Relaxed crystal structures

Hf3InGaN2 (P2/m), relaxed in r2SCAN:
{"group": "P2/m", "cell": {"a": 5.542, "b": 3.16, "c": 12.69, "beta": 102.6}, "sites": [["Hf", "1a", 0, 0, 0], ["Hf", "1e", 0.5, 0.5, 0], ["Hf", "2m", 0.4407, 0, 0.2142], ["Hf", "2n", 0.9385, 0.5, 0.2113], ["N", "2m", 0.7191, 0, 0.1036], ["N", "2n", 0.2189, 0.5, 0.1037], ["Ga", "2m", 0.2021, 0, 0.3904], ["In", "2n", 0.7135, 0.5, 0.4129]]}

Hf2GaSnB2 (Imm2), relaxed in r2SCAN:
{"group": "Imm2", "cell": {"a": 3.193, "b": 21.219, "c": 5.522}, "sites": [["Hf", "4d", 0, 0.0786, 0.0028], ["Hf", "4d", 0, 0.4218, 0], ["B", "2a", 0, 0, 0.3345], ["B", "2a", 0, 0, 0.6683], ["B", "2b", 0, 0.5, 0.3349], ["B", "2b", 0, 0.5, 0.6677], ["Ga", "4d", 0, 0.183, 0.3411], ["Sn", "4d", 0, 0.3086, 0.3279]]}

Hf12Ga4Sn5B12 (P321), relaxed in r2SCAN:
{"group": "P321", "cell": {"a": 5.525, "c": 18.739}, "sites": [["Sn", "1a", 0, 0, 0], ["Ga", "2d", "1/3", "2/3", 0], ["Hf", "6g", 0.3366, 0.0001, 0.1243], ["Hf", "6g", 0.335, -0.0005, 0.3023], ["B", "2c", 0, 0, 0.2129], ["B", "2d", "1/3", "2/3", 0.213], ["B", "2d", "1/3", "2/3", 0.7868], ["B", "6g", 0.6675, 0, 0.213], ["Ga", "2d", "1/3", "2/3", 0.4225], ["Sn", "2d", "1/3", "2/3", 0.5674], ["Sn", "2c", 0, 0, 0.4259]]}

Hf12Ga4Sn5B12 (P31m), relaxed in r2SCAN:
{"group": "P31m", "cell": {"a": 5.531, "c": 18.715}, "sites": [["Ga", "1a", 0, 0, 0], ["Sn", "2b", "1/3", "2/3", 0], ["Hf", "3c", 0.3306, 0, 0.1278], ["Hf", "3c", 0.3305, 0, 0.8724], ["Hf", "3c", 0.3335, 0, 0.3055], ["Hf", "3c", 0.3335, 0, 0.6947], ["B", "1a", 0, 0, 0.2164], ["B", "2b", "1/3", "2/3", 0.2159], ["B", "3c", 0.6663, 0, 0.2167], ["B", "1a", 0, 0, 0.7836], ["B", "2b", "1/3", "2/3", 0.784], ["B", "3c", 0.6663, 0, 0.7836], ["Ga", "1a", 0, 0, 0.4227], ["Ga", "2b", "1/3", "2/3", 0.4227], ["Sn", "1a", 0, 0, 0.5653], ["Sn", "2b", "1/3", "2/3", 0.5653]]}

Hf3GaPb2B3 (P321), relaxed in PBEsol:
{"group": "P321", "cell": {"a": 5.546, "c": 10.942}, "sites": [["B", "1a", 0, 0, 0], ["B", "2d", "1/3", "2/3", -0.0005], ["B", "3e", 0.6675, 0, 0], ["Hf", "6g", 0.3358, -0.0008, 0.1503], ["Ga", "2d", "1/3", "2/3", 0.3537], ["Pb", "2d", "1/3", "2/3", 0.6142], ["Pb", "2c", 0, 0, 0.3668]]}

Hf3Tl2GaB3 (P321), relaxed in PBEsol:
{"group": "P321", "cell": {"a": 5.519, "c": 10.852}, "sites": [["B", "1a", 0, 0, 0], ["B", "2d", "1/3", "2/3", -0.0008], ["B", "3e", 0.6675, 0, 0], ["Hf", "6g", 0.3345, -0.0013, 0.1516], ["Ga", "2d", "1/3", "2/3", 0.359], ["Tl", "2d", "1/3", "2/3", 0.6086], ["Tl", "2c", 0, 0, 0.3721]]}

Hf3GaPbB3 (P321), relaxed in r2SCAN:
{"group": "P321", "cell": {"a": 5.537, "c": 27.11}, "sites": [["B", "1a", 0, 0, 0], ["B", "2d", "1/3", "2/3", 0], ["B", "3e", 0.6682, 0, 0], ["Hf", "6g", 0.3377, 0, 0.0613], ["Pb", "2c", 0, 0, 0.1483], ["Ga", "2d", "1/3", "2/3", 0.1483], ["Ga", "2d", "1/3", "2/3", 0.8517], ["Hf", "6g", 0.338, 0.0003, 0.2352], ["B", "2c", 0, 0, 0.2963], ["B", "2d", "1/3", "2/3", 0.2964], ["B", "2d", "1/3", "2/3", 0.7034], ["B", "6g", 0.6678, -0.0001, 0.2963], ["Hf", "6g", 0.3357, -0.0008, 0.3579], ["Ga", "2d", "1/3", "2/3", 0.4406], ["Pb", "2d", "1/3", "2/3", 0.5462], ["Pb", "2c", 0, 0, 0.446]]}

Hf3GaB3Bi2 (P321), relaxed in PBEsol:
{"group": "P321", "cell": {"a": 5.521, "c": 11.81}, "sites": [["B", "1a", 0, 0, 0], ["B", "2d", "1/3", "2/3", -0.0005], ["B", "3e", 0.6669, 0, 0], ["Hf", "6g", 0.3337, -0.0001, 0.1399], ["Ga", "2d", "1/3", "2/3", 0.3277], ["Bi", "2d", "1/3", "2/3", 0.6355], ["Bi", "2c", 0, 0, 0.3531]]}

Hf3GaB3Sb2 (P321), relaxed in PBEsol:
{"group": "P321", "cell": {"a": 5.518, "c": 10.812}, "sites": [["B", "1a", 0, 0, 0], ["B", "2d", "1/3", "2/3", -0.0009], ["B", "3e", 0.6679, 0, 0], ["Hf", "6g", 0.3353, -0.0004, 0.1536], ["Ga", "2d", "1/3", "2/3", 0.3621], ["Sb", "2d", "1/3", "2/3", 0.6237], ["Sb", "2c", 0, 0, 0.3616]]}

Hf2GaB2Bi (Imm2), relaxed in PBEsol:
{"group": "Imm2", "cell": {"a": 3.206, "b": 21.598, "c": 5.499}, "sites": [["Hf", "4d", 0, 0.0766, 0.003], ["Hf", "4d", 0, 0.4234, 0.0023], ["B", "2a", 0, 0, 0.336], ["B", "2a", 0, 0, 0.6691], ["B", "2b", 0, 0.5, 0.3361], ["B", "2b", 0, 0.5, 0.6688], ["Ga", "4d", 0, 0.1766, 0.3404], ["Bi", "4d", 0, 0.3092, 0.333]]}

Hf3InGaB3 (P321), relaxed in r2SCAN:
{"group": "P321", "cell": {"a": 5.499, "c": 27.063}, "sites": [["B", "1a", 0, 0, 0], ["B", "2d", "1/3", "2/3", 0], ["B", "3e", 0.6677, 0, 0], ["Hf", "6g", 0.3362, 0, 0.0617], ["In", "2c", 0, 0, 0.1493], ["Ga", "2d", "1/3", "2/3", 0.1493], ["Ga", "2d", "1/3", "2/3", 0.8507], ["Hf", "6g", 0.3363, 0.0001, 0.2369], ["B", "2c", 0, 0, 0.2983], ["B", "2d", "1/3", "2/3", 0.2983], ["B", "2d", "1/3", "2/3", 0.7015], ["B", "6g", 0.6674, -0.0002, 0.2983], ["Hf", "6g", 0.3344, -0.0009, 0.3602], ["Ga", "2d", "1/3", "2/3", 0.4447], ["In", "2d", "1/3", "2/3", 0.5446], ["In", "2c", 0, 0, 0.4493]]}

Hf24In7Ga8B24 (P321), relaxed in r2SCAN:
{"group": "P321", "cell": {"a": 5.498, "c": 35.134}, "sites": [["In", "1a", 0, 0, 0], ["Ga", "2d", "1/3", "2/3", 0], ["Hf", "6g", 0.3362, 0, 0.0676], ["B", "2c", 0, 0, 0.1151], ["B", "2d", "1/3", "2/3", 0.1151], ["B", "2d", "1/3", "2/3", 0.8849], ["B", "6g", 0.6677, 0, 0.1151], ["Hf", "6g", 0.3362, 0, 0.1626], ["In", "2c", 0, 0, 0.2301], ["Ga", "2d", "1/3", "2/3", 0.2301], ["Ga", "2d", "1/3", "2/3", 0.7699], ["Hf", "6g", 0.3363, 0.0001, 0.2977], ["B", "2c", 0, 0, 0.3451], ["B", "2d", "1/3", "2/3", 0.345], ["B", "2d", "1/3", "2/3", 0.6548], ["B", "6g", 0.6675, -0.0002, 0.345], ["Hf", "6g", 0.3345, -0.0009, 0.3927], ["Ga", "2d", "1/3", "2/3", 0.4578], ["In", "2d", "1/3", "2/3", 0.534], ["In", "2c", 0, 0, 0.4613]]}

Hf24In7Ga8B24 (P-62m), relaxed in r2SCAN:
{"group": "P-62m", "cell": {"a": 5.499, "c": 35.086}, "sites": [["In", "1a", 0, 0, 0], ["Ga", "2c", "1/3", "2/3", 0], ["Hf", "6i", 0.3363, 0, 0.0675], ["B", "2e", 0, 0, 0.1151], ["B", "4h", "1/3", "2/3", 0.1152], ["B", "6i", 0.6672, 0, 0.1152], ["Hf", "6i", 0.3332, 0, 0.1628], ["Ga", "2e", 0, 0, 0.228], ["Ga", "4h", "1/3", "2/3", 0.228], ["Hf", "6i", 0.3333, 0, 0.2931], ["B", "2e", 0, 0, 0.3406], ["B", "4h", "1/3", "2/3", 0.3406], ["B", "6i", 0.6667, 0, 0.3405], ["Hf", "6i", 0.3333, 0, 0.3884], ["In", "2e", 0, 0, 0.4596], ["In", "4h", "1/3", "2/3", 0.4596]]}
